Relaxed structures from a DFT study of AlCp adsorbed on Al-terminated θ-CuAl2(001)

They can include metastable forms and reference structures, such as a clean host or a free molecule. Learned potentials proposed many of the starting structures, and made any amorphous part.

A slab (Al65C5Cu24H5), relaxed in rev-vdW-DF2 with the first 48 atoms held:
99
Lattice="12.0884 0 0 0 12.0884 0 0 0 25" pbc="T T F"
Al 3.979 0.957 6
Al 10.023 0.957 6
Al 0.957 2.065 6
Al 7.001 2.065 6
Al 5.088 3.979 6
Al 11.132 3.979 6
Al 2.065 5.088 6
Al 8.11 5.088 6
Al 3.979 7.001 6
Al 10.023 7.001 6
Al 0.957 8.11 6
Al 7.001 8.11 6
Al 5.088 10.023 6
Al 11.132 10.023 6
Al 2.065 11.132 6
Al 8.11 11.132 6
Cu 0 0 7.218
Cu 6.044 0 7.218
Cu 3.022 3.022 7.218
Cu 9.066 3.022 7.218
Cu 0 6.044 7.218
Cu 6.044 6.044 7.218
Cu 3.022 9.066 7.218
Cu 9.066 9.066 7.218
Al 2.065 0.957 8.435
Al 8.11 0.957 8.435
Al 5.088 2.065 8.435
Al 11.132 2.065 8.435
Al 0.957 3.979 8.435
Al 7.001 3.979 8.435
Al 3.979 5.088 8.435
Al 10.023 5.088 8.435
Al 2.065 7.001 8.435
Al 8.11 7.001 8.435
Al 5.088 8.11 8.435
Al 11.132 8.11 8.435
Al 0.957 10.023 8.435
Al 7.001 10.023 8.435
Al 3.979 11.132 8.435
Al 10.023 11.132 8.435
Cu 0 0 9.653
Cu 6.044 0 9.653
Cu 3.022 3.022 9.653
Cu 9.066 3.022 9.653
Cu 0 6.044 9.653
Cu 6.044 6.044 9.653
Cu 3.022 9.066 9.653
Cu 9.066 9.066 9.653
Al 3.964 0.929 10.805
Al 10.048 0.957 10.841
Al 6.983 2.064 10.825
Al 11.159 3.941 10.773
Al 5.091 3.958 10.807
Al 2.059 5.068 10.836
Al 8.139 5.112 10.82
Al 3.975 6.967 10.803
Al 10.044 7.007 10.803
Al 6.991 8.126 10.809
Al 5.1 10.02 10.788
Al 2.058 11.137 10.818
Al 8.144 11.152 10.788
Al 0.941 2.004 10.912
Al 0.916 8.149 10.875
Al 11.124 10.034 10.952
Cu 6.069 0.015 12.099
Cu 2.99 3.011 12.129
Cu 8.984 3.04 12.105
Cu 0.034 6.04 12.134
Cu 6.074 6.061 12.118
Cu 3.046 9.024 12.09
Cu 9.059 9.069 12.095
Cu 12.077 12.042 12.218
Al 8.203 0.831 13.049
Al 2.201 6.876 13.047
Al 5.073 2.058 13.133
Al 0.782 3.811 13.058
Al 6.891 3.941 13.091
Al 10.068 5.049 13.124
Al 8.195 6.937 13.066
Al 5.146 8.147 13.098
Al 6.992 10.026 13.093
Al 4.084 11.07 13.113
Al 4.043 5.041 13.151
Al 10.984 7.942 13.236
Al 2.327 0.957 13.297
Al 10.793 2.06 13.334
Al 1.317 10.232 13.298
Al 10.02 11.029 13.426
Al 0.25 0.643 14.747
C 11.411 8.897 14.978
C 0.732 9.541 15.133
C 10.466 10.108 15.232
H 1.526 8.849 15.455
H 9.478 9.836 15.636
H 11.275 8.151 15.793
C 0.507 10.676 16.064
C 11.252 10.995 16.117
H 1.294 11.136 16.668
H 10.812 11.745 16.78

A slab (Al65C5Cu24H5), relaxed in rev-vdW-DF2 with the first 48 atoms held:
99
Lattice="12.0884 0 0 0 12.0884 0 0 0 25" pbc="T T F"
Al 3.979 0.957 6
Al 10.023 0.957 6
Al 0.957 2.065 6
Al 7.001 2.065 6
Al 5.088 3.979 6
Al 11.132 3.979 6
Al 2.065 5.088 6
Al 8.11 5.088 6
Al 3.979 7.001 6
Al 10.023 7.001 6
Al 0.957 8.11 6
Al 7.001 8.11 6
Al 5.088 10.023 6
Al 11.132 10.023 6
Al 2.065 11.132 6
Al 8.11 11.132 6
Cu 0 0 7.218
Cu 6.044 0 7.218
Cu 3.022 3.022 7.218
Cu 9.066 3.022 7.218
Cu 0 6.044 7.218
Cu 6.044 6.044 7.218
Cu 3.022 9.066 7.218
Cu 9.066 9.066 7.218
Al 2.065 0.957 8.435
Al 8.11 0.957 8.435
Al 5.088 2.065 8.435
Al 11.132 2.065 8.435
Al 0.957 3.979 8.435
Al 7.001 3.979 8.435
Al 3.979 5.088 8.435
Al 10.023 5.088 8.435
Al 2.065 7.001 8.435
Al 8.11 7.001 8.435
Al 5.088 8.11 8.435
Al 11.132 8.11 8.435
Al 0.957 10.023 8.435
Al 7.001 10.023 8.435
Al 3.979 11.132 8.435
Al 10.023 11.132 8.435
Cu 0 0 9.653
Cu 6.044 0 9.653
Cu 3.022 3.022 9.653
Cu 9.066 3.022 9.653
Cu 0 6.044 9.653
Cu 6.044 6.044 9.653
Cu 3.022 9.066 9.653
Cu 9.066 9.066 9.653
Al 3.965 0.949 10.817
Al 10.021 0.955 10.817
Al 0.942 2.08 10.828
Al 6.991 2.072 10.816
Al 5.098 3.963 10.797
Al 11.147 3.965 10.829
Al 8.128 5.099 10.818
Al 3.958 6.976 10.807
Al 10.017 6.988 10.817
Al 0.94 8.121 10.797
Al 6.993 8.121 10.82
Al 5.099 10.015 10.82
Al 11.137 10.013 10.816
Al 2.076 11.149 10.818
Al 8.125 11.147 10.819
Al 2.055 5.072 10.913
Cu 6.047 0.004 12.126
Cu 3.002 3.024 12.12
Cu 9.053 3.026 12.122
Cu 0.006 6.024 12.124
Cu 6.06 6.05 12.115
Cu 3.029 9.082 12.116
Cu 9.069 9.069 12.126
Cu 0.003 12.075 12.121
Al 2.084 0.939 13.117
Al 8.141 0.93 13.105
Al 5.09 2.088 13.116
Al 11.134 2.068 13.107
Al 6.954 3.942 13.094
Al 4.037 5.075 13.124
Al 10.007 5.108 13.118
Al 2.086 7.036 13.091
Al 8.157 6.971 13.102
Al 5.108 8.128 13.107
Al 11.151 8.111 13.118
Al 0.917 9.973 13.093
Al 6.962 9.985 13.1
Al 3.949 11.179 13.103
Al 9.996 11.162 13.106
Al 0.907 3.921 13.296
Al 2.155 5.181 15.205
H 3.596 7.307 16.646
C 2.986 6.44 16.888
H 0.907 7.281 16.917
H 4.493 4.784 16.998
C 1.568 6.424 17.027
C 3.458 5.109 17.066
C 2.332 4.276 17.338
C 1.169 5.088 17.316
H 0.146 4.742 17.436
H 2.358 3.199 17.487

A slab (Al65C5Cu24H5), relaxed in rev-vdW-DF2 with the first 48 atoms held:
99
Lattice="12.0884 0 0 0 12.0884 0 0 0 25" pbc="T T F"
Al 3.979 0.957 6
Al 10.023 0.957 6
Al 0.957 2.065 6
Al 7.001 2.065 6
Al 5.088 3.979 6
Al 11.132 3.979 6
Al 2.065 5.088 6
Al 8.11 5.088 6
Al 3.979 7.001 6
Al 10.023 7.001 6
Al 0.957 8.11 6
Al 7.001 8.11 6
Al 5.088 10.023 6
Al 11.132 10.023 6
Al 2.065 11.132 6
Al 8.11 11.132 6
Cu 0 0 7.218
Cu 6.044 0 7.218
Cu 3.022 3.022 7.218
Cu 9.066 3.022 7.218
Cu 0 6.044 7.218
Cu 6.044 6.044 7.218
Cu 3.022 9.066 7.218
Cu 9.066 9.066 7.218
Al 2.065 0.957 8.435
Al 8.11 0.957 8.435
Al 5.088 2.065 8.435
Al 11.132 2.065 8.435
Al 0.957 3.979 8.435
Al 7.001 3.979 8.435
Al 3.979 5.088 8.435
Al 10.023 5.088 8.435
Al 2.065 7.001 8.435
Al 8.11 7.001 8.435
Al 5.088 8.11 8.435
Al 11.132 8.11 8.435
Al 0.957 10.023 8.435
Al 7.001 10.023 8.435
Al 3.979 11.132 8.435
Al 10.023 11.132 8.435
Cu 0 0 9.653
Cu 6.044 0 9.653
Cu 3.022 3.022 9.653
Cu 9.066 3.022 9.653
Cu 0 6.044 9.653
Cu 6.044 6.044 9.653
Cu 3.022 9.066 9.653
Cu 9.066 9.066 9.653
Al 3.961 0.948 10.79
Al 0.93 2.093 10.795
Al 7.012 2.058 10.83
Al 5.11 3.95 10.808
Al 2.087 5.099 10.81
Al 3.974 6.986 10.811
Al 9.998 6.973 10.786
Al 0.933 8.137 10.822
Al 6.986 8.11 10.81
Al 5.083 10.001 10.815
Al 11.124 10.021 10.794
Al 2.069 11.148 10.811
Al 10.012 0.943 10.894
Al 11.115 3.993 10.854
Al 8.119 5.046 10.894
Al 8.13 11.168 10.872
Cu 12.08 0.015 12.105
Cu 3.003 3.035 12.095
Cu 6.058 6.034 12.119
Cu 0.062 6.082 12.103
Cu 2.996 9.078 12.12
Cu 9.023 9.066 12.105
Cu 6.019 12.05 12.11
Cu 9.082 2.963 12.166
Al 2.071 0.963 13.097
Al 4.998 2.025 13.101
Al 0.936 3.968 13.096
Al 3.983 5.081 13.122
Al 8.177 6.932 13.072
Al 2.163 6.96 13.091
Al 5.034 8.069 13.149
Al 11.085 8.11 13.117
Al 6.874 9.908 13.062
Al 0.874 9.969 13.064
Al 10.099 11.014 13.149
Al 3.905 11.171 13.1
Al 11.23 2.079 13.237
Al 6.793 3.983 13.244
Al 7.754 1.15 13.34
Al 10.239 5.213 13.275
Al 8.904 3.54 14.655
C 9.658 11.724 15.025
C 8.505 0.688 15.173
C 10.862 0.345 15.524
H 9.466 10.791 15.591
H 11.855 11.978 15.555
H 7.672 0.282 15.77
C 9.144 1.933 15.87
C 10.588 1.602 15.966
H 11.33 2.271 16.407
H 8.703 2.171 16.854

A slab (Al65C5Cu24H5), relaxed in rev-vdW-DF2 with the first 48 atoms held:
99
Lattice="12.0884 0 0 0 12.0884 0 0 0 25" pbc="T T F"
Al 3.979 0.957 6
Al 10.023 0.957 6
Al 0.957 2.065 6
Al 7.001 2.065 6
Al 5.088 3.979 6
Al 11.132 3.979 6
Al 2.065 5.088 6
Al 8.11 5.088 6
Al 3.979 7.001 6
Al 10.023 7.001 6
Al 0.957 8.11 6
Al 7.001 8.11 6
Al 5.088 10.023 6
Al 11.132 10.023 6
Al 2.065 11.132 6
Al 8.11 11.132 6
Cu 0 0 7.218
Cu 6.044 0 7.218
Cu 3.022 3.022 7.218
Cu 9.066 3.022 7.218
Cu 0 6.044 7.218
Cu 6.044 6.044 7.218
Cu 3.022 9.066 7.218
Cu 9.066 9.066 7.218
Al 2.065 0.957 8.435
Al 8.11 0.957 8.435
Al 5.088 2.065 8.435
Al 11.132 2.065 8.435
Al 0.957 3.979 8.435
Al 7.001 3.979 8.435
Al 3.979 5.088 8.435
Al 10.023 5.088 8.435
Al 2.065 7.001 8.435
Al 8.11 7.001 8.435
Al 5.088 8.11 8.435
Al 11.132 8.11 8.435
Al 0.957 10.023 8.435
Al 7.001 10.023 8.435
Al 3.979 11.132 8.435
Al 10.023 11.132 8.435
Cu 0 0 9.653
Cu 6.044 0 9.653
Cu 3.022 3.022 9.653
Cu 9.066 3.022 9.653
Cu 0 6.044 9.653
Cu 6.044 6.044 9.653
Cu 3.022 9.066 9.653
Cu 9.066 9.066 9.653
Al 3.972 0.944 10.817
Al 10.001 0.933 10.806
Al 0.949 2.077 10.82
Al 6.984 2.077 10.796
Al 5.093 3.969 10.816
Al 11.144 3.972 10.82
Al 2.08 5.103 10.819
Al 8.121 5.106 10.818
Al 3.977 6.999 10.818
Al 10.009 6.994 10.817
Al 0.947 8.116 10.816
Al 6.987 8.124 10.828
Al 5.103 10.009 10.829
Al 11.142 10.008 10.798
Al 2.084 11.143 10.818
Al 8.098 11.117 10.913
Cu 0.015 0.006 12.116
Cu 3.025 3.025 12.126
Cu 9.073 3.039 12.115
Cu 0.003 6.049 12.126
Cu 6.047 6.031 12.121
Cu 3.01 9.071 12.122
Cu 9.047 9.069 12.121
Cu 6.05 12.068 12.123
Al 2.112 0.927 13.102
Al 8.124 0.997 13.096
Al 5.109 2.068 13.117
Al 11.152 2.086 13.105
Al 0.919 3.942 13.1
Al 6.963 3.931 13.094
Al 3.952 5.119 13.106
Al 9.993 5.136 13.103
Al 2.097 6.975 13.105
Al 8.128 6.985 13.118
Al 5.094 8.116 13.104
Al 11.134 8.132 13.117
Al 0.91 9.986 13.094
Al 10.076 11.126 13.119
Al 3.963 11.153 13.118
Al 6.955 9.97 13.302
Al 8.198 11.234 15.211
H 9.799 1.166 16.636
C 9.131 0.344 16.886
H 7.119 1.333 16.931
C 7.717 0.431 17.035
H 10.516 10.672 16.986
C 9.508 11.071 17.062
C 8.327 10.322 17.345
C 7.226 11.215 17.329
H 8.277 9.247 17.494
H 6.181 10.943 17.46

A slab (Al65C5Cu24H5), relaxed in rev-vdW-DF2 with the first 48 atoms held:
99
Lattice="12.0884 0 0 0 12.0884 0 0 0 25" pbc="T T F"
Al 3.979 0.957 6
Al 10.023 0.957 6
Al 0.957 2.065 6
Al 7.001 2.065 6
Al 5.088 3.979 6
Al 11.132 3.979 6
Al 2.065 5.088 6
Al 8.11 5.088 6
Al 3.979 7.001 6
Al 10.023 7.001 6
Al 0.957 8.11 6
Al 7.001 8.11 6
Al 5.088 10.023 6
Al 11.132 10.023 6
Al 2.065 11.132 6
Al 8.11 11.132 6
Cu 0 0 7.218
Cu 6.044 0 7.218
Cu 3.022 3.022 7.218
Cu 9.066 3.022 7.218
Cu 0 6.044 7.218
Cu 6.044 6.044 7.218
Cu 3.022 9.066 7.218
Cu 9.066 9.066 7.218
Al 2.065 0.957 8.435
Al 8.11 0.957 8.435
Al 5.088 2.065 8.435
Al 11.132 2.065 8.435
Al 0.957 3.979 8.435
Al 7.001 3.979 8.435
Al 3.979 5.088 8.435
Al 10.023 5.088 8.435
Al 2.065 7.001 8.435
Al 8.11 7.001 8.435
Al 5.088 8.11 8.435
Al 11.132 8.11 8.435
Al 0.957 10.023 8.435
Al 7.001 10.023 8.435
Al 3.979 11.132 8.435
Al 10.023 11.132 8.435
Cu 0 0 9.653
Cu 6.044 0 9.653
Cu 3.022 3.022 9.653
Cu 9.066 3.022 9.653
Cu 0 6.044 9.653
Cu 6.044 6.044 9.653
Cu 3.022 9.066 9.653
Cu 9.066 9.066 9.653
Al 3.977 0.944 10.832
Al 10.008 0.924 10.795
Al 0.941 2.071 10.814
Al 7.023 2.075 10.844
Al 5.119 3.964 10.808
Al 11.123 3.977 10.84
Al 2.08 5.095 10.806
Al 8.144 5.104 10.769
Al 3.953 6.998 10.787
Al 0.917 8.124 10.79
Al 6.995 8.129 10.835
Al 5.098 10.024 10.815
Al 11.117 10.024 10.821
Al 2.067 11.138 10.833
Al 10.059 6.975 10.888
Al 8.115 11.086 10.892
Cu 6.063 0.041 12.14
Cu 3.043 3.019 12.121
Cu 9.085 3.016 12.148
Cu 0.016 6.009 12.094
Cu 6.004 6.061 12.094
Cu 9.111 8.992 12.136
Cu 2.986 9.085 12.099
Cu 0.013 12.068 12.128
Al 8.133 6.825 13.005
Al 8.271 0.816 13.069
Al 2.116 0.923 13.107
Al 11.151 2.047 13.115
Al 5.197 2.194 13.086
Al 0.937 3.903 13.071
Al 7.056 4.061 13.15
Al 3.933 5.132 13.092
Al 2.075 6.994 13.086
Al 5.035 8.121 13.08
Al 0.833 9.892 13.052
Al 3.965 11.15 13.123
Al 6.806 10.078 13.272
Al 10.201 11.024 13.329
Al 10.141 4.987 13.353
Al 11.187 7.898 13.446
Al 8.804 9.153 14.625
C 10.404 5.675 15.359
C 10.782 7.157 15.37
H 11.205 4.986 15.674
H 11.749 7.346 15.865
C 9.144 5.587 16.105
C 9.62 7.882 16.06
H 8.621 4.648 16.303
C 8.687 6.816 16.471
H 9.915 8.58 16.859
H 7.747 7.002 16.994
